Relaxed structures: C2/c CaGa4O7(100) on Fm-3m NiO(100)

1 cell of CaGa4O7(100) on 3 of NiO(100), with [001] along [01-1]; the film is strained by +4.3% and −3.4% in the plane and +0.0% along its normal. The learned potential PET-MAD placed the film on the substrate, for up to three pairs of terminations. DFT then relaxed up to 6 Å on each side of the interface, with the rest of the substrate held and the rest of the film rigid, and the same atoms of each slab alone.

The strained slab of C2/c CaGa4O7(100) alone (6 Ca, 24 Ga and 42 O atoms), relaxed in r2SCAN+rVV10:
72
Lattice="0 5.8625 0 -8.8091 0 0 0 0 30.72" pbc="T T F"
O -2.178 0.036 6.717
O -0.756 2.968 6.711
Ga -4.989 1.39 7.42
Ga -1.849 1.687 7.367
Ga -6.756 4.32 7.422
Ga -1.084 4.617 7.369
O -6.425 2.555 7.511
O -5.322 5.488 7.511
O -3.585 2.413 7.588
O -8.159 5.344 7.594
Ca -7.805 1.318 9.037
Ca -3.937 4.252 9.029
O -1.164 1.502 9.109
O -1.769 4.429 9.111
O -3.724 0.276 10.377
O -5.264 2.909 10.428
O -8.018 3.204 10.389
O -6.478 5.838 10.439
Ga -1.999 0.8 10.543
Ga -0.935 3.728 10.547
Ga -5.159 1.16 11.039
Ga -6.58 4.088 11.048
O -1.993 2.487 11.475
O -0.939 5.423 11.466
O -5.329 1.237 12.899
O -6.401 4.157 12.911
Ga -2.196 2.642 13.319
Ga -0.731 5.584 13.307
Ga -5.331 2.895 13.802
Ga -6.396 5.835 13.79
O -8.072 0.611 13.908
O -2.054 0.892 13.89
O -3.655 3.537 13.933
O -0.889 3.839 13.889
O -6.212 2.446 15.34
Ca -8.491 2.469 15.335
O -5.531 5.421 15.345
Ca -3.248 5.395 15.347
O -8.088 4.331 16.747
O -0.876 1.113 16.796
O -3.668 1.393 16.771
O -2.048 4.03 16.801
Ga -5.346 2.026 16.892
Ga -6.409 4.966 16.881
Ga -2.201 2.282 17.376
Ga -0.736 5.224 17.367
O -6.409 0.762 17.787
O -5.343 3.703 17.774
O -1.997 2.401 19.242
O -0.924 5.344 19.231
Ga -5.162 3.763 19.645
Ga -6.569 0.827 19.655
Ga -0.919 1.176 20.162
O -5.249 2.011 20.244
Ga -1.995 4.108 20.153
O -8.008 1.72 20.299
O -3.716 4.652 20.279
O -6.478 4.94 20.257
O -1.752 0.464 21.591
O -1.164 3.403 21.586
Ca -3.923 0.661 21.661
Ca -7.801 3.588 21.679
O -3.575 2.5 23.112
O -8.145 5.43 23.125
O -6.415 2.325 23.189
O -5.303 5.256 23.18
Ga -1.067 0.303 23.341
Ga -6.724 0.56 23.334
Ga -1.845 3.235 23.336
Ga -4.994 3.491 23.335
O -0.746 1.958 23.98
O -2.158 4.886 23.992

The interface (6 Ca, 24 Ga, 54 Ni and 96 O atoms), relaxed in r2SCAN+rVV10:
180
Lattice="0 5.8625 0 -8.8091 0 0 0 0 50.4" pbc="T T F"
O -7.343 1.442 6.957
O -4.407 1.442 6.957
O -1.47 1.442 6.957
Ni -5.875 2.907 6.971
Ni -2.939 2.907 6.971
Ni -0.003 2.907 6.971
O -7.344 4.373 6.957
O -4.407 4.373 6.957
O -1.471 4.373 6.957
Ni -5.875 5.839 6.969
Ni -2.939 5.839 6.969
Ni -0.003 5.839 6.969
Ni -7.344 1.441 9.067
Ni -4.407 1.441 9.067
Ni -1.471 1.441 9.067
O -5.876 2.906 9.089
O -2.939 2.906 9.089
O -0.003 2.906 9.089
Ni -7.343 4.372 9.067
Ni -4.407 4.372 9.067
Ni -1.471 4.372 9.067
O -5.875 5.838 9.086
O -2.938 5.838 9.086
O -0.002 5.838 9.086
O -7.342 1.441 11.189
O -4.405 1.441 11.189
O -1.469 1.441 11.189
Ni -5.874 2.906 11.171
Ni -2.937 2.906 11.171
Ni -0.001 2.906 11.171
O -7.342 4.372 11.189
O -4.406 4.372 11.189
O -1.469 4.372 11.189
Ni -5.874 5.838 11.17
Ni -2.938 5.838 11.17
Ni -0.001 5.838 11.17
Ni -7.341 1.44 13.28
Ni -4.404 1.44 13.28
Ni -1.468 1.44 13.28
O -5.873 2.906 13.28
O -2.936 2.906 13.28
O 0 2.906 13.28
Ni -7.341 4.371 13.28
Ni -4.404 4.371 13.28
Ni -1.468 4.371 13.28
O -5.873 5.837 13.28
O -2.936 5.837 13.28
O 0 5.837 13.28
O -7.341 1.445 15.355
O -4.404 1.445 15.355
O -1.468 1.445 15.355
Ni -5.873 2.911 15.355
Ni -2.936 2.911 15.355
Ni 0 2.911 15.355
O -7.341 4.376 15.355
O -4.404 4.376 15.355
O -1.468 4.376 15.355
Ni -5.873 5.842 15.355
Ni -2.936 5.842 15.355
Ni 0 5.842 15.355
Ni -7.341 1.45 17.429
Ni -4.404 1.45 17.429
Ni -1.468 1.45 17.429
O -5.873 2.916 17.429
O -2.936 2.916 17.429
O 0 2.916 17.429
Ni -7.341 4.382 17.429
Ni -4.404 4.382 17.429
Ni -1.468 4.382 17.429
O -5.873 5.847 17.429
O -2.936 5.847 17.429
O 0 5.847 17.429
O -1.475 1.448 19.521
O -7.338 1.451 19.512
O -4.4 1.452 19.527
Ni -5.865 2.916 19.516
Ni -2.939 2.915 19.535
Ni -0.005 2.915 19.518
O -7.337 4.38 19.509
O -4.4 4.38 19.534
O -1.474 4.383 19.521
Ni -5.867 5.848 19.523
Ni -2.938 5.847 19.536
Ni -0.003 5.847 19.513
Ni -4.392 1.447 21.645
Ni -7.35 1.462 21.593
Ni -1.472 1.46 21.62
O -5.856 2.916 21.596
O -2.949 2.919 21.649
O -0.006 2.913 21.591
Ni -7.351 4.371 21.585
Ni -4.39 4.386 21.649
Ni -1.475 4.376 21.62
O -8.805 5.846 21.583
O -5.86 5.847 21.601
O -2.948 5.847 21.652
Ni -0.009 0.014 23.621
O -7.372 1.491 23.644
O -1.437 1.464 23.65
Ni -5.892 2.886 23.615
O -7.37 4.339 23.612
O -1.459 4.405 23.649
Ni -5.936 5.849 23.639
O -4.41 1.456 23.747
Ni -2.859 0.011 23.772
Ni -2.905 2.895 23.774
Ni -0.025 2.948 23.751
O -4.403 4.348 23.79
O -6.323 5.675 25.538
O -0.048 3.507 26.048
O -2.397 5.74 25.998
O -2.867 2.976 26.141
Ca -4.437 4.583 26.072
Ga -7.435 4.497 26.399
Ga -1.58 4.223 26.649
Ga -6.303 1.221 26.741
Ga -3.012 1.342 26.911
O -6.251 3.088 27.139
O -4.666 0.743 27.365
O -7.684 0.16 27.553
O -2.326 1.622 28.626
O -1.652 4.5 28.574
Ga -5.882 3.016 29.085
Ga -7.433 0.072 29.372
Ga -2.65 3.22 29.549
O -4.339 3.867 29.496
Ga -1.653 0.223 29.623
O -6.133 1.339 29.786
O -7.125 4.18 29.793
O -0.05 0.772 30.193
Ca -4.858 5.716 31.143
O -2.578 5.693 31.147
Ca -8.423 2.779 31.154
O -1.897 2.805 31.152
O -7.223 1.415 32.608
O -4.455 1.715 32.555
O -6.051 4.36 32.603
O -0.034 4.641 32.578
Ga -2.776 2.351 32.689
Ga -1.712 5.273 32.7
Ga -5.912 2.609 33.174
Ga -7.377 5.529 33.184
O -1.71 1.088 33.581
O -2.776 4.009 33.594
O -6.1 2.729 35.038
O -7.172 5.648 35.05
Ga -1.502 1.213 35.446
Ga -2.967 4.134 35.458
Ga -7.167 1.464 35.929
Ga -6.102 4.386 35.94
O -0.034 2.103 36.047
O -2.825 2.383 36.029
O -1.66 5.33 36.027
O -4.426 5.028 36.072
O -6.301 1.05 37.483
Ca -4.019 1.024 37.485
O -6.982 3.938 37.478
Ca -0.453 3.96 37.474
O -0.062 0.077 38.529
O -1.725 2.587 38.938
O -2.807 5.434 38.945
Ga -7.249 0.677 38.988
O -4.496 2.879 39.127
Ga -6.175 3.55 39.067
Ga -1.483 0.81 39.348
Ga -2.982 3.741 39.658
O -6.416 5.195 39.933
O -7.255 2.289 39.96
O -1.223 0.725 41.167
O -4.178 0.209 41.541
O -2.641 3.7 41.627
Ga -5.878 5.414 41.701
Ga -7.281 2.518 41.862
Ga -2.529 5.59 42.086
Ga -1.416 2.265 42.287
O -5.905 3.701 42.272
O -8.774 3.214 42.542
O -6.541 1.003 42.573
Ca -4.464 2.084 42.759
O -2.437 1.159 43.366

The strained slab of C2/c CaGa4O7(100) alone (6 Ca, 24 Ga and 42 O atoms), relaxed in r2SCAN+rVV10:
72
Lattice="0 5.8625 0 -8.8091 0 0 0 0 32" pbc="T T F"
O -6.457 5.591 6.95
Ca -4.419 4.68 7.516
O -2.349 5.763 7.738
O -0.125 3.549 7.772
O -2.998 3.062 8.04
Ga -7.475 4.484 8.034
Ga -6.368 1.154 8.242
Ga -1.619 4.243 8.453
Ga -3.022 1.348 8.616
O -6.263 3.04 8.689
O -4.714 0.672 8.769
O -7.675 0.159 9.153
O -2.485 1.568 10.381
O -1.643 4.473 10.351
Ga -5.911 3.007 10.659
Ga -7.421 0.071 10.975
O -4.402 3.868 11.194
Ga -1.655 0.223 11.327
Ga -2.717 3.212 11.251
O -6.087 1.309 11.361
O -7.175 4.155 11.37
O -0.03 0.815 11.785
Ca -8.441 2.788 12.838
O -1.915 2.814 12.836
Ca -4.875 5.725 12.827
O -2.596 5.702 12.831
O -4.472 1.724 14.239
O -7.241 1.424 14.293
O -6.069 4.369 14.287
O -0.052 4.649 14.262
Ga -2.794 2.359 14.373
Ga -1.73 5.282 14.384
Ga -5.929 2.618 14.859
Ga -7.394 5.538 14.868
O -1.727 1.097 15.265
O -2.793 4.018 15.278
O -6.118 2.738 16.722
O -7.19 5.657 16.734
Ga -1.519 1.222 17.13
Ga -2.984 4.143 17.142
Ga -7.185 1.473 17.613
Ga -6.12 4.395 17.625
O -0.052 2.111 17.731
O -2.843 2.392 17.713
O -1.677 5.339 17.712
O -4.444 5.037 17.756
Ca -4.036 1.033 19.17
O -6.319 1.059 19.168
O -7 3.947 19.162
Ca -0.471 3.969 19.158
O -0.08 0.086 20.214
O -1.743 2.596 20.623
O -2.825 5.442 20.629
Ga -7.266 0.685 20.672
O -4.514 2.888 20.812
Ga -6.193 3.559 20.751
Ga -1.501 0.819 21.032
Ga -2.999 3.75 21.342
O -7.273 2.298 21.644
O -6.434 5.204 21.618
O -1.24 0.734 22.851
O -4.195 0.218 23.225
O -2.658 3.709 23.312
Ga -5.896 5.423 23.385
Ga -7.298 2.526 23.546
Ga -2.547 5.599 23.77
Ga -1.433 2.274 23.971
O -5.923 3.71 23.956
O -8.791 3.223 24.227
O -6.559 1.012 24.257
Ca -4.482 2.092 24.443
O -2.455 1.167 25.05

The interface (6 Ca, 24 Ga, 54 Ni and 96 O atoms), relaxed in r2SCAN+rVV10:
180
Lattice="0 5.8625 0 -8.8091 0 0 0 0 50.4" pbc="T T F"
O -7.343 1.442 6.964
O -4.407 1.442 6.964
O -1.47 1.442 6.964
Ni -5.875 2.907 6.978
Ni -2.939 2.907 6.978
Ni -0.003 2.907 6.978
O -7.344 4.373 6.964
O -4.407 4.373 6.964
O -1.471 4.373 6.964
Ni -5.875 5.839 6.976
Ni -2.939 5.839 6.976
Ni -0.003 5.839 6.976
Ni -7.344 1.441 9.074
Ni -4.407 1.441 9.074
Ni -1.471 1.441 9.074
O -5.876 2.906 9.096
O -2.939 2.906 9.096
O -0.003 2.906 9.096
Ni -7.343 4.372 9.075
Ni -4.407 4.372 9.075
Ni -1.471 4.372 9.075
O -5.875 5.838 9.093
O -2.938 5.838 9.093
O -0.002 5.838 9.093
O -7.342 1.441 11.196
O -4.405 1.441 11.196
O -1.469 1.441 11.196
Ni -5.874 2.906 11.178
Ni -2.937 2.906 11.178
Ni -0.001 2.906 11.178
O -7.342 4.372 11.196
O -4.406 4.372 11.196
O -1.469 4.372 11.196
Ni -5.874 5.838 11.177
Ni -2.938 5.838 11.177
Ni -0.001 5.838 11.177
Ni -7.341 1.44 13.287
Ni -4.404 1.44 13.287
Ni -1.468 1.44 13.287
O -5.873 2.906 13.287
O -2.936 2.906 13.287
O 0 2.906 13.287
Ni -7.341 4.371 13.287
Ni -4.404 4.371 13.287
Ni -1.468 4.371 13.287
O -5.873 5.837 13.287
O -2.936 5.837 13.287
O 0 5.837 13.287
O -7.341 1.445 15.362
O -4.404 1.445 15.362
O -1.468 1.445 15.362
Ni -5.873 2.911 15.362
Ni -2.936 2.911 15.362
Ni 0 2.911 15.362
O -7.341 4.376 15.362
O -4.404 4.376 15.362
O -1.468 4.376 15.362
Ni -5.873 5.842 15.362
Ni -2.936 5.842 15.362
Ni 0 5.842 15.362
Ni -7.341 1.45 17.436
Ni -4.404 1.45 17.436
Ni -1.468 1.45 17.436
O -5.873 2.916 17.436
O -2.936 2.916 17.436
O 0 2.916 17.436
Ni -7.341 4.382 17.436
Ni -4.404 4.382 17.436
Ni -1.468 4.382 17.436
O -5.873 5.847 17.436
O -2.936 5.847 17.436
O 0 5.847 17.436
O -7.335 1.45 19.53
O -4.411 1.449 19.543
O -1.466 1.449 19.511
Ni -8.799 2.915 19.523
Ni -2.944 2.913 19.518
O -7.333 4.378 19.543
O -4.409 4.38 19.53
O -1.468 4.378 19.51
Ni -8.799 5.845 19.515
Ni -2.944 5.846 19.52
Ni -5.872 2.914 19.551
Ni -5.872 5.844 19.551
Ni -7.321 1.447 21.639
Ni -1.468 1.454 21.583
O -8.802 2.919 21.598
O -2.937 2.903 21.583
Ni -4.421 4.378 21.638
Ni -1.463 4.379 21.582
O -8.803 5.832 21.573
O -2.936 5.849 21.587
Ni -4.415 1.445 21.664
O -5.873 2.915 21.681
Ni -7.327 4.379 21.67
O -5.873 5.844 21.675
Ni -0.034 0.055 23.585
O -1.479 1.47 23.642
Ni -0.018 2.901 23.647
Ni -2.901 2.974 23.613
O -1.448 4.402 23.645
Ni -2.901 5.819 23.621
O -7.389 1.443 23.669
O -4.349 4.37 23.668
O -4.294 1.446 23.765
Ni -5.883 2.881 23.842
O -7.447 4.399 23.799
Ni -5.854 5.813 23.864
O -5.868 2.824 25.843
O -5.774 5.761 25.873
Ca -3.93 1.498 26.167
Ca -7.893 4.785 26.196
Ga -5.21 4.332 26.855
O -2.042 0.603 27.023
O -0.776 3.597 27.086
O -3.538 3.754 27.129
O -8.1 0.967 27.227
Ga -6.506 1.79 27.294
Ga -0.822 1.848 27.667
Ga -2.114 4.74 27.682
O -5.098 0.927 28.119
O -6.566 3.638 28.069
O -1.012 2.09 29.51
O -1.969 5.013 29.529
Ga -5.119 0.742 29.949
Ga -6.593 3.668 29.95
Ga -0.919 3.741 30.444
Ga -2.008 0.81 30.46
O -6.462 1.911 30.529
O -5.286 4.845 30.52
O -8.095 4.466 30.59
O -3.643 1.498 30.692
Ca -7.631 0.45 31.997
O -1.105 0.477 31.995
Ca -4.065 3.387 31.986
O -1.786 3.365 31.99
O -5.259 2.031 33.446
O -8.051 2.312 33.421
O -3.662 5.249 33.398
Ga -1.984 0.022 33.532
Ga -0.92 2.944 33.543
O -6.431 4.948 33.451
Ga -5.119 0.28 34.017
Ga -6.584 3.2 34.027
O -1.984 1.68 34.437
O -0.917 4.621 34.424
O -5.308 0.4 35.881
O -6.38 3.32 35.893
Ga -2.174 1.805 36.301
Ga -0.71 4.747 36.289
Ga -5.31 2.058 36.784
Ga -6.375 4.997 36.772
O -2.033 0.055 36.872
O -3.634 2.699 36.915
O -0.868 3.001 36.87
O -8.051 5.636 36.89
Ca -8.47 1.631 38.317
O -6.19 1.609 38.321
O -5.509 4.583 38.327
Ca -3.226 4.557 38.329
O -8.057 3.51 39.639
O -0.89 0.308 39.734
O -3.708 0.566 39.69
Ga -5.397 1.24 39.947
Ga -6.362 4.189 39.907
O -2.14 3.289 40.168
Ga -2.267 1.377 40.342
Ga -0.595 4.45 40.304
O -5.299 2.927 40.711
O -6.517 5.852 40.732
O -0.941 4.638 42.15
O -1.888 1.606 42.18
Ga -2.359 3.436 42.245
Ga -6.375 0.026 42.746
Ga -0.585 0.472 42.742
Ga -5.319 2.981 42.702
O -5.051 1.217 42.879
O -6.649 4.14 42.987
O -3.783 3.936 43.066
O -7.875 0.962 43.345

The strained slab of C2/c CaGa4O7(100) alone (6 Ca, 24 Ga and 42 O atoms), relaxed in r2SCAN+rVV10:
72
Lattice="0 5.8625 0 -8.8091 0 0 0 0 30.72" pbc="T T F"
O -5.426 2.466 6.562
O -6.28 5.392 6.56
Ca -3.352 1.994 7.437
Ca -8.36 4.923 7.429
Ga -6.15 1.106 7.529
Ga -5.56 4.038 7.538
O -1.669 0.49 7.895
O -1.237 3.424 7.89
O -7.862 1.105 8.118
O -3.855 4.029 8.148
Ga -0.552 1.879 8.638
Ga -2.349 4.808 8.647
O -4.813 0.885 8.802
O -6.904 3.82 8.807
O -0.933 2.105 10.419
O -1.96 5.035 10.429
Ga -5.118 0.713 10.623
Ga -6.591 3.645 10.626
O -6.441 1.885 11.229
O -5.269 4.817 11.228
Ga -2.024 0.856 11.314
Ga -0.87 3.78 11.317
O -3.665 1.532 11.418
O -8.041 4.46 11.434
Ca -7.632 0.445 12.816
O -1.106 0.471 12.814
Ca -4.066 3.381 12.805
O -1.787 3.359 12.809
O -8.052 2.306 14.24
O -3.664 5.243 14.217
O -5.26 2.026 14.265
O -6.432 4.943 14.27
Ga -1.985 0.016 14.351
Ga -0.921 2.939 14.361
Ga -5.121 0.274 14.836
Ga -6.586 3.195 14.845
O -0.919 4.616 15.243
O -1.985 1.674 15.256
O -5.309 0.394 16.7
O -6.381 3.314 16.711
Ga -2.176 1.799 17.119
Ga -0.711 4.741 17.108
Ga -5.311 2.052 17.602
Ga -6.376 4.992 17.591
O -2.034 0.049 17.691
O -3.635 2.694 17.734
O -0.869 2.996 17.689
O -8.053 5.63 17.709
Ca -8.471 1.626 19.136
O -6.191 1.603 19.14
O -5.511 4.578 19.145
Ca -3.228 4.552 19.147
O -3.71 0.56 20.509
O -8.058 3.504 20.458
O -0.892 0.302 20.553
Ga -6.363 4.184 20.726
Ga -5.398 1.235 20.766
O -2.142 3.284 20.987
Ga -0.597 4.444 21.123
Ga -2.268 1.371 21.16
O -5.301 2.921 21.53
O -6.519 5.846 21.551
O -1.889 1.6 22.999
O -0.942 4.632 22.968
Ga -2.361 3.43 23.064
Ga -5.32 2.975 23.521
Ga -6.377 0.021 23.565
Ga -0.586 0.467 23.561
O -5.053 1.211 23.697
O -6.65 4.135 23.806
O -3.784 3.93 23.884
O -7.876 0.956 24.164
